Relaxed crystal structures

Pd3P2Se6S2 (P-3m1), relaxed in r2SCAN+rVV10:
{"group": "P-3m1", "cell": {"a": 7.149, "c": 7.351}, "sites": [["Pd", "3e", 0.5, 0, 0], ["P", "2d", "1/3", "2/3", 0.3501], ["Se", "6i", 0.1751, 0.8249, 0.1923], ["S", "2d", "1/3", "2/3", 0.611]]}

Pb2P2S6 (P21/c), relaxed in r2SCAN+rVV10:
{"group": "P2_1/n", "cell": {"a": 9.373, "b": 7.457, "c": 6.643, "beta": 91.62}, "sites": [["Pb", "4e", 0.2485, 0.3834, 0.9624], ["P", "4e", 0.0657, 0.3901, 0.4372], ["S", "4e", 0.2611, 0.4956, 0.395], ["S", "4e", 0.9627, 0.3062, 0.1814], ["S", "4e", 0.0576, 0.1975, 0.6529]]}

TlSrPS4 (P21/m), relaxed in r2SCAN+rVV10:
{"group": "P2_1/m", "cell": {"a": 8.862, "b": 6.604, "c": 6.576, "beta": 107.33}, "sites": [["Tl", "2e", 0.4091, 0.75, 0.1256], ["Sr", "2e", 0.0487, 0.25, 0.3056], ["P", "2e", 0.1934, 0.25, 0.8534], ["S", "2e", 0.9561, 0.25, 0.8259], ["S", "2e", 0.3366, 0.25, 0.159], ["S", "4f", 0.2396, 0.4982, 0.6951]]}

BaGeP2S6 (P21), relaxed in r2SCAN+rVV10:
{"group": "P2_1", "cell": {"a": 9.409, "b": 7.77, "c": 6.642, "beta": 91.49}, "sites": [["Ba", "2a", 1.0084, 0.3834, 0.7043], ["Ge", "2a", 0.4953, 0.6846, 0.8361], ["P", "2a", 0.8078, 0.3708, 0.2032], ["P", "2a", 0.6701, 0.5836, 0.3073], ["S", "2a", 0.0057, 0.466, 0.1768], ["S", "2a", 0.4769, 0.4682, 0.3313], ["S", "2a", 0.7071, 0.2938, 0.9445], ["S", "2a", 0.7634, 0.6697, 0.5651], ["S", "2a", 0.7875, 0.1911, 0.4193], ["S", "2a", 0.6744, 0.778, 0.0992]]}

CaGeP2S6 (P21), relaxed in r2SCAN+rVV10:
{"group": "P2_1", "cell": {"a": 9.334, "b": 7.276, "c": 6.413, "beta": 91.75}, "sites": [["Ca", "2a", 0.9949, 0.3834, 0.7126], ["Ge", "2a", 0.5781, 0.6177, 0.8042], ["P", "2a", 0.8183, 0.3843, 0.185], ["P", "2a", 0.6767, 0.5967, 0.3154], ["S", "2a", 0.0095, 0.5071, 0.1358], ["S", "2a", 0.4882, 0.4898, 0.3751], ["S", "2a", 0.7126, 0.3117, 0.9154], ["S", "2a", 0.7876, 0.6908, 0.5801], ["S", "2a", 0.8243, 0.1856, 0.4029], ["S", "2a", 0.6891, 0.8014, 0.0984]]}

SrGeP2S6 (P21), relaxed in r2SCAN+rVV10:
{"group": "P2_1", "cell": {"a": 9.476, "b": 7.555, "c": 6.426, "beta": 91.97}, "sites": [["Sr", "2a", 1.0018, 0.3834, 0.7034], ["Ge", "2a", 0.5783, 0.604, 0.8031], ["P", "2a", 0.8117, 0.3822, 0.1882], ["P", "2a", 0.6721, 0.5904, 0.3122], ["S", "2a", 1.0054, 0.4924, 0.1593], ["S", "2a", 0.4866, 0.4877, 0.3678], ["S", "2a", 0.7118, 0.3171, 0.9126], ["S", "2a", 0.7787, 0.6845, 0.5781], ["S", "2a", 0.8072, 0.1865, 0.3982], ["S", "2a", 0.6868, 0.7858, 0.0931]]}

CaGeP2S6 (P21), relaxed in r2SCAN+rVV10:
{"group": "P2_1", "cell": {"a": 9.224, "b": 7.36, "c": 6.455, "beta": 91.93}, "sites": [["Ca", "2a", 1.005, 0.3834, 0.7024], ["Ge", "2a", 0.5025, 0.694, 0.8407], ["P", "2a", 0.8178, 0.3862, 0.1864], ["P", "2a", 0.6816, 0.6021, 0.3172], ["S", "2a", 0.0088, 0.5048, 0.1248], ["S", "2a", 0.4858, 0.4837, 0.3577], ["S", "2a", 0.7012, 0.3042, 0.9316], ["S", "2a", 0.7922, 0.6892, 0.5736], ["S", "2a", 0.8208, 0.1945, 0.4109], ["S", "2a", 0.6806, 0.8094, 0.1068]]}

BaGeP2S6 (P21), relaxed in r2SCAN+rVV10:
{"group": "P2_1", "cell": {"a": 9.714, "b": 7.794, "c": 6.464, "beta": 92.47}, "sites": [["Ba", "2a", 0.0063, 0.3834, 0.7037], ["Ge", "2a", 0.5785, 0.5892, 0.8031], ["P", "2a", 0.8027, 0.3772, 0.1969], ["P", "2a", 0.6661, 0.5832, 0.3102], ["S", "2a", 0.9963, 0.4764, 0.1851], ["S", "2a", 0.4847, 0.4842, 0.3573], ["S", "2a", 0.7112, 0.3172, 0.9156], ["S", "2a", 0.7667, 0.6781, 0.577], ["S", "2a", 0.7903, 0.186, 0.4012], ["S", "2a", 0.6832, 0.7692, 0.0876]]}

CaGeP2S6 (P21), relaxed in r2SCAN:
{"group": "P2_1", "cell": {"a": 9.532, "b": 7.382, "c": 6.445, "beta": 91.61}, "sites": [["Ca", "2a", 0.9962, 0.3834, 0.715], ["Ge", "2a", 0.5894, 0.6079, 0.8092], ["P", "2a", 0.821, 0.3861, 0.1884], ["P", "2a", 0.6792, 0.5945, 0.3172], ["S", "2a", 0.0076, 0.5083, 0.1372], ["S", "2a", 0.4948, 0.4905, 0.3735], ["S", "2a", 0.719, 0.3133, 0.9185], ["S", "2a", 0.7877, 0.6886, 0.5802], ["S", "2a", 0.8295, 0.1883, 0.4028], ["S", "2a", 0.6932, 0.7949, 0.0992]]}
